Relaxed structures: In0.3125Ga0.6875As0.875Sb0.125/Al0.1875Ga0.8125As on GaAs(001)

Each layer is strained to the substrate's lattice, and an alloy is one quasirandom cell.

A superlattice of the two layers (Al4As45Ga35In9Sb3), relaxed in r2SCAN:
96
Lattice="7.9917 0 0 0 7.9917 0 0 0 35.0545" pbc="T T T"
Ga 4.031 0.05 0.723
Ga 4.04 3.95 0.693
Ga 7.959 3.967 0.661
In 7.971 0.014 0.755
As 1.99 3.949 1.994
As 2.116 0.026 2.189
As 6.014 3.884 2.156
As 5.892 0.129 2.299
In 2.063 5.909 3.647
In 5.928 5.96 3.703
In 1.981 2.067 3.766
Ga 5.998 2.051 3.807
As 4.066 2.132 5.283
As 7.92 2.036 5.371
As 3.971 5.843 5.36
Sb 0.026 5.997 5.442
In 3.913 0.009 6.747
Ga 0.072 0.126 6.88
Ga 7.977 3.91 6.949
Ga 4.004 3.968 6.871
As 2.023 3.965 8.32
As 5.962 3.976 8.34
As 1.938 0.027 8.426
Sb 6.04 0.008 8.437
Ga 2.007 2.033 9.808
Ga 1.995 5.955 9.789
Ga 5.971 2.116 9.883
Ga 5.986 5.865 9.868
As 0.01 2.119 11.209
As 0.002 5.863 11.23
As 3.974 2.025 11.255
As 3.988 5.974 11.281
Ga 4.013 0.037 12.668
In 7.96 0.007 12.7
Ga 3.983 3.967 12.709
Ga 0.002 3.975 12.752
As 2.105 0.019 14.138
As 2.011 3.965 14.109
As 5.875 0.116 14.235
As 5.967 3.89 14.152
In 2.109 5.978 15.697
In 5.891 5.974 15.681
In 2.007 2.001 15.79
Ga 5.95 2.027 15.763
As 4.081 2.013 17.339
As 7.879 1.998 17.292
As 4.006 5.979 17.442
Sb 7.99 6.007 17.39
Ga 4.017 0.023 18.774
Al 7.966 0.134 18.85
Ga 7.971 3.889 18.83
Ga 4.014 3.97 18.8
As 2.013 0.049 20.197
As 5.975 0.027 20.245
As 2.006 3.953 20.205
As 5.984 3.972 20.246
Ga 1.997 5.997 21.575
Ga 5.995 5.995 21.621
Ga 2.023 1.999 21.661
Ga 5.973 2 21.673
As 0.005 1.998 23.047
As 0.012 5.996 23.018
As 3.986 5.994 23.02
As 3.995 2.001 23.087
Al 0.005 4.003 24.436
Al 0.005 7.987 24.435
Ga 3.994 4.012 24.461
Ga 3.994 7.98 24.46
As 1.993 4.002 25.857
As 6.003 4.004 25.854
As 1.991 7.987 25.855
As 6.005 7.986 25.852
Ga 1.999 1.998 27.26
Ga 5.998 1.998 27.263
Ga 1.998 5.995 27.267
Ga 6 5.995 27.27
As 0.007 1.995 28.684
As 3.995 1.991 28.666
As 0.006 5.997 28.681
As 3.996 6.001 28.663
Ga 0.008 4.001 30.087
Ga 3.995 3.999 30.053
Al 0.012 7.985 30.094
Ga 3.995 7.988 30.083
As 2.024 4.009 31.486
As 5.977 4.001 31.463
As 2.008 7.976 31.513
As 5.996 7.981 31.482
Ga 2.022 2.008 32.884
Ga 5.987 2.002 32.858
Ga 2.035 5.98 32.946
Ga 5.975 5.983 32.893
As 7.987 2.059 34.229
As 4.018 1.993 34.297
As 7.973 5.92 34.279
As 4.037 6.001 34.389
